Relaxed structures: C2/m MgV2O6(001) on F-43m AlAs(110)

7 cells of MgV2O6(001) on 5 of AlAs(110), with [130] along [1-1-2]; the film is strained by +2.1% and −0.9% in the plane and −0.7% along its normal. The learned potential PET-MAD placed the film on the substrate, for up to three pairs of terminations. DFT then relaxed up to 6 Å on each side of the interface, with the rest of the substrate held and the rest of the film rigid, and the same atoms of each slab alone.

The interface (45 Al, 45 As, 21 Mg, 126 O and 42 V atoms), relaxed in r2SCAN+rVV10:
279
Lattice="4.0073 5.6672 0 -12.0219 11.3344 0 0 0 50.4" pbc="T T F"
As -2.008 4.08 7.328
As 2 4.08 7.328
As -10.022 9.747 7.328
As -6.015 9.747 7.328
As -2.008 9.747 7.328
Al -4.011 5.238 8.007
Al -0.003 5.238 8.007
Al -8.018 10.905 8.007
Al -4.011 10.905 8.007
Al -8.018 16.573 8.007
Al -2.003 2.849 9.45
Al 2.004 2.849 9.45
Al -6.01 8.516 9.45
Al -2.003 8.516 9.45
Al -6.01 14.183 9.45
As -0.001 1.426 9.563
As -4.008 7.093 9.563
As -0.001 7.093 9.563
As -8.015 12.76 9.563
As -4.008 12.76 9.563
As -2.003 4.222 11.527
As 2.005 4.222 11.527
As -10.017 9.889 11.527
As -6.01 9.889 11.527
As -2.003 9.889 11.527
Al -4.006 5.652 11.566
Al 0.001 5.652 11.566
Al -8.013 11.32 11.566
Al -4.006 11.32 11.566
Al -8.013 16.987 11.566
As 0 1.417 13.549
Al -2.004 2.834 13.549
Al 2.004 2.834 13.549
As -4.007 7.084 13.549
As 0 7.084 13.549
Al -6.011 8.501 13.549
Al -2.004 8.501 13.549
As -8.015 12.751 13.549
As -4.007 12.751 13.549
Al -6.011 14.168 13.549
Al 0 0 15.553
As -2.004 4.25 15.553
As 2.004 4.25 15.553
Al -4.007 5.667 15.553
Al 0 5.667 15.553
As -10.018 9.918 15.553
As -6.011 9.918 15.553
As -2.004 9.918 15.553
Al -8.015 11.334 15.553
Al -4.007 11.334 15.553
As 0 1.417 17.556
Al -2.004 2.834 17.556
Al 2.004 2.834 17.556
As -4.007 7.084 17.556
As 0 7.084 17.556
Al -6.011 8.501 17.556
Al -2.004 8.501 17.556
As -8.015 12.751 17.556
As -4.007 12.751 17.556
Al -6.011 14.168 17.556
As -2.039 4.217 19.548
As 1.982 4.241 19.542
Al -0.04 5.634 19.547
As -10.002 9.924 19.521
Al -8.011 16.965 19.521
Al -3.994 5.699 19.602
As -5.975 9.943 19.579
As -1.983 9.921 19.601
Al -8.004 11.355 19.592
Al -3.976 11.366 19.559
As 0.002 1.317 21.528
Al -2.003 2.691 21.475
Al 1.943 2.826 21.542
As -3.974 12.967 21.476
As -0.013 6.945 21.612
Al -1.935 8.431 21.572
As -8.029 12.796 21.6
Al -6.071 14.285 21.58
As -3.963 7.097 21.666
Al -5.917 8.618 21.657
Al -3.949 11.25 23.103
Al -0.13 5.227 23.419
Al -8.166 16.734 23.412
Al -3.651 5.435 23.493
As -1.87 10.046 23.481
As -1.988 3.72 23.597
As -5.987 10.128 23.622
Al -8.323 11.409 23.608
As 1.935 3.976 23.693
As -10.088 9.826 23.654
O -0.446 0.561 25.047
O -0.15 5.91 25.146
O -3.264 6.001 25.122
O -8.989 12.394 25.105
O -7.014 8.238 25.454
O -6.085 13.115 25.516
V 1.684 6.04 25.767
V -2.045 9.883 25.934
V -10.883 12.407 25.854
O -3.57 8.977 26.023
V -1.818 5.731 26.062
V -5.431 9.112 26.078
V -8.58 8.289 26.189
V -7.694 13.18 26.175
O 0.769 2.558 26.378
O 1.522 7.528 26.354
O -2.355 11.399 26.443
O -8.11 14.732 26.472
O -8.805 9.851 26.603
O -5.708 10.618 26.577
O -0.739 9.298 26.76
O -1.699 4.384 27.1
O 1.758 5.067 27.104
O -2.001 6.996 27.06
O -10.828 11.516 27.235
O -5.384 8.162 27.499
O -7.676 12.364 27.633
O -4.396 13.099 27.627
Mg 0.825 8.66 27.938
Mg 0.131 3.644 28.041
Mg -3.502 7.796 28.051
Mg -6.518 6.729 28.207
Mg -8.44 15.702 28.176
Mg -9.003 10.836 28.293
Mg -5.727 11.649 28.3
O -1.303 2.212 28.821
O 2.092 2.963 28.849
O -4.309 6.132 28.821
O -0.433 7.089 28.853
O -7.077 10.155 28.919
O -3.725 10.919 28.875
O -6.507 15.07 28.887
O -3.553 3.828 29.809
O -0.152 4.638 29.779
O 3.263 5.467 29.819
O -3.05 8.614 29.849
O -9.353 11.898 29.93
O -6.491 7.772 29.974
O -5.905 12.677 29.984
V -0.536 6.218 30.216
V -1.169 1.362 30.256
V -3.976 5.369 30.269
V -3.412 10.178 30.343
V -9.751 13.481 30.301
V -6.299 14.263 30.342
V -6.853 9.357 30.368
O 0.52 1.964 30.806
O -2.343 6.012 30.806
O 1.092 6.822 30.806
O -8.64 9.251 30.806
O -5.205 10.06 30.806
O -1.77 10.87 30.806
O -8.067 14.108 30.806
O -1.535 2.919 31.596
O 1.899 3.729 31.596
O -4.398 6.967 31.596
O -0.963 7.777 31.596
O -10.695 10.205 31.596
O -7.26 11.015 31.596
O -3.825 11.825 31.596
V 0.119 3.581 32.092
V -6.178 6.82 32.092
V -2.744 7.629 32.092
V 0.691 8.439 32.092
V -9.041 10.868 32.092
V -5.606 11.677 32.092
V -8.468 15.725 32.092
O -3.708 4.36 32.486
O -0.273 5.17 32.486
O 3.162 5.979 32.486
O -6.57 8.408 32.486
O -3.135 9.217 32.486
O -9.432 12.456 32.486
O -5.998 13.265 32.486
O 0.306 2.789 33.555
O -5.992 6.027 33.555
O -2.557 6.837 33.555
O 0.878 7.646 33.555
O -8.854 10.075 33.555
O -5.419 10.885 33.555
O -8.281 14.932 33.555
Mg -1.125 1.293 34.22
Mg -3.987 5.341 34.22
Mg -0.553 6.151 34.22
Mg -6.85 9.389 34.22
Mg -3.415 10.199 34.22
Mg -9.712 13.437 34.22
Mg -6.277 14.247 34.22
O -1.98 4.655 34.886
O 1.455 5.464 34.886
O -8.277 7.893 34.886
O -4.842 8.703 34.886
O -1.407 9.512 34.886
O -11.139 11.941 34.886
O -7.704 12.751 34.886
O -1.4 2.274 35.956
O 2.035 3.084 35.956
O -4.262 6.322 35.956
O -0.827 7.132 35.956
O -7.124 10.37 35.956
O -3.69 11.18 35.956
O -6.552 15.228 35.956
V -1.794 3.862 36.35
V 1.641 4.672 36.35
V -4.656 7.91 36.35
V -1.222 8.72 36.35
V -10.954 11.149 36.35
V -7.519 11.958 36.35
V -4.084 12.768 36.35
O -3.574 3.716 36.845
O -0.139 4.526 36.845
O 3.296 5.336 36.845
O -6.436 7.764 36.845
O -3.001 8.574 36.845
O -9.299 11.812 36.845
O -5.864 12.622 36.845
O 0.668 1.433 37.635
O -2.194 5.481 37.635
O 1.241 6.29 37.635
O -8.491 8.719 37.635
O -5.056 9.529 37.635
O -1.622 10.338 37.635
O -7.919 13.577 37.635
V -1.11 1.271 38.14
V -3.973 5.319 38.14
V -0.538 6.129 38.14
V -6.835 9.367 38.14
V -3.4 10.177 38.14
V -9.697 13.415 38.14
V -6.262 14.225 38.14
O -1.513 2.848 38.54
O 1.922 3.657 38.54
O -4.375 6.896 38.54
O -0.94 7.705 38.54
O -10.672 10.134 38.54
O -7.237 10.944 38.54
O -3.803 11.753 38.54
O -3.777 4.529 39.59
O -0.342 5.338 39.59
O 3.093 6.148 39.59
O -6.639 8.577 39.59
O -3.205 9.386 39.59
O -9.502 12.625 39.59
O -6.067 13.435 39.59
Mg -1.769 3.834 40.282
Mg 1.666 4.644 40.282
Mg -4.631 7.882 40.282
Mg -1.197 8.692 40.282
Mg -10.928 11.121 40.282
Mg -7.494 11.93 40.282
Mg -4.059 12.74 40.282
O 0.201 3.224 41.036
O -6.096 6.462 41.036
O -2.661 7.272 41.036
O 0.773 8.081 41.036
O -8.959 10.51 41.036
O -5.524 11.32 41.036
O -8.386 15.368 41.036
O -2.074 4.884 41.965
O 1.361 5.694 41.965
O -8.371 8.123 41.965
O -4.936 8.932 41.965
O -1.501 9.742 41.965
O -11.233 12.171 41.965
O -7.799 12.98 41.965
V 0.42 2.345 42.44
V -5.878 5.583 42.44
V -2.443 6.393 42.44
V 0.992 7.203 42.44
V -8.74 9.632 42.44
V -5.305 10.441 42.44
V -8.168 14.489 42.44
O -1.343 2.161 43.056
O 2.091 2.971 43.056
O -4.206 6.209 43.056
O -0.771 7.019 43.056
O -7.068 10.257 43.056
O -3.633 11.067 43.056
O -6.496 15.115 43.056

The strained slab of C2/m MgV2O6(001) alone (21 Mg, 126 O and 42 V atoms), relaxed in r2SCAN+rVV10:
189
Lattice="4.0073 5.6672 0 -12.0219 11.3344 0 0 0 30.72" pbc="T T F"
O -3.773 4.463 6.545
O -0.338 5.273 6.545
O 3.097 6.083 6.545
O -6.635 8.512 6.545
O -3.2 9.321 6.545
O -9.497 12.56 6.545
O -6.062 13.369 6.545
V -2.102 5.1 7.154
V 1.332 5.909 7.154
V -8.4 8.338 7.153
V -4.965 9.148 7.153
V -1.53 9.957 7.154
V -11.262 12.386 7.154
V -7.827 13.196 7.154
O 0.387 2.564 7.619
O -5.911 5.802 7.619
O -2.475 6.612 7.619
O 0.959 7.421 7.619
O -8.773 9.85 7.619
O -5.338 10.66 7.619
O -8.2 14.708 7.619
O -1.89 4.232 8.564
O 1.545 5.042 8.564
O -4.752 8.28 8.564
O -1.317 9.09 8.564
O -11.049 11.519 8.564
O -7.614 12.328 8.564
O -4.18 13.138 8.564
Mg 0.086 3.614 9.304
Mg -6.212 6.852 9.304
Mg -2.777 7.661 9.304
Mg 0.658 8.471 9.304
Mg -9.073 10.9 9.304
Mg -5.639 11.71 9.304
Mg -8.501 15.757 9.304
O -1.344 2.108 9.996
O -4.206 6.156 9.997
O -0.772 6.966 9.996
O -7.069 10.204 9.997
O -3.634 11.014 9.996
O -9.931 14.252 9.996
O -6.496 15.062 9.997
O -3.607 3.784 11.042
O -0.172 4.594 11.043
O 3.263 5.403 11.043
O -6.469 7.832 11.042
O -3.034 8.642 11.042
O -9.332 11.88 11.042
O -5.897 12.69 11.043
V -1.15 1.311 11.445
V -4.013 5.359 11.445
V -0.578 6.168 11.445
V -6.875 9.407 11.445
V -3.44 10.216 11.445
V -9.738 13.455 11.445
V -6.303 14.264 11.445
O 0.509 1.965 11.947
O -2.353 6.013 11.947
O 1.081 6.822 11.947
O -8.65 9.251 11.947
O -5.216 10.061 11.947
O -1.781 10.871 11.947
O -8.078 14.109 11.947
O -1.546 2.92 12.737
O 1.889 3.729 12.737
O -4.408 6.968 12.737
O -0.973 7.777 12.737
O -10.706 10.206 12.737
O -7.271 11.015 12.737
O -3.836 11.825 12.737
V 0.108 3.582 13.232
V -6.189 6.82 13.232
V -2.754 7.63 13.232
V 0.681 8.439 13.232
V -9.051 10.868 13.232
V -5.616 11.678 13.232
V -8.479 15.726 13.232
O -3.718 4.36 13.627
O -0.284 5.17 13.627
O 3.151 5.98 13.627
O -6.581 8.408 13.627
O -3.146 9.218 13.627
O -9.443 12.456 13.627
O -6.008 13.266 13.627
O 0.295 2.789 14.696
O -6.002 6.027 14.696
O -2.567 6.837 14.696
O 0.867 7.647 14.696
O -8.865 10.075 14.696
O -5.43 10.885 14.696
O -8.292 14.933 14.696
Mg -1.136 1.294 15.361
Mg -3.998 5.342 15.361
Mg -0.563 6.151 15.361
Mg -6.861 9.39 15.361
Mg -3.426 10.199 15.361
Mg -9.723 13.438 15.361
Mg -6.288 14.247 15.361
O -1.99 4.655 16.027
O 1.445 5.465 16.027
O -8.287 7.893 16.027
O -4.853 8.703 16.027
O -1.418 9.513 16.027
O -11.15 11.941 16.027
O -7.715 12.751 16.027
O -1.41 2.275 17.096
O 2.024 3.084 17.096
O -4.273 6.323 17.096
O -0.838 7.132 17.096
O -7.135 10.37 17.096
O -3.7 11.18 17.096
O -6.563 15.228 17.096
V -1.805 3.863 17.49
V 1.63 4.672 17.49
V -4.667 7.911 17.49
V -1.232 8.72 17.49
V -10.964 11.149 17.49
V -7.529 11.959 17.49
V -4.095 12.768 17.49
O -3.584 3.717 17.985
O -0.15 4.527 17.985
O 3.285 5.336 17.985
O -6.447 7.765 17.985
O -3.012 8.575 17.985
O -9.309 11.813 17.985
O -5.874 12.623 17.985
O 0.658 1.433 18.776
O -2.205 5.481 18.776
O 1.23 6.291 18.776
O -8.502 8.72 18.776
O -5.067 9.529 18.776
O -1.632 10.339 18.776
O -7.929 13.577 18.776
V -1.121 1.272 19.281
V -3.983 5.32 19.281
V -0.548 6.129 19.281
V -6.846 9.368 19.281
V -3.411 10.177 19.281
V -9.708 13.416 19.281
V -6.273 14.225 19.281
O -1.523 2.848 19.681
O 1.911 3.658 19.681
O -4.386 6.896 19.681
O -0.951 7.706 19.681
O -10.683 10.134 19.681
O -7.248 10.944 19.681
O -3.813 11.754 19.681
O -3.788 4.529 20.73
O -0.353 5.339 20.73
O 3.082 6.149 20.73
O -6.65 8.577 20.73
O -3.215 9.387 20.73
O -9.512 12.625 20.73
O -6.078 13.435 20.73
Mg -1.78 3.835 21.423
Mg 1.655 4.644 21.423
Mg -4.642 7.883 21.423
Mg -1.207 8.692 21.423
Mg -10.939 11.121 21.423
Mg -7.504 11.931 21.423
Mg -4.069 12.74 21.423
O 0.19 3.224 22.177
O -6.107 6.463 22.177
O -2.672 7.272 22.177
O 0.763 8.082 22.177
O -8.969 10.511 22.177
O -5.534 11.32 22.177
O -8.397 15.368 22.177
O -2.084 4.885 23.106
O 1.35 5.695 23.106
O -8.382 8.123 23.106
O -4.947 8.933 23.106
O -1.512 9.742 23.106
O -11.244 12.171 23.106
O -7.809 12.981 23.106
V 0.409 2.346 23.58
V -5.888 5.584 23.58
V -2.454 6.394 23.58
V 0.981 7.203 23.58
V -8.751 9.632 23.58
V -5.316 10.442 23.58
V -8.178 14.49 23.58
O -1.354 2.162 24.196
O 2.081 2.971 24.196
O -4.216 6.21 24.196
O -0.782 7.019 24.196
O -7.079 10.258 24.196
O -3.644 11.067 24.196
O -6.506 15.115 24.196
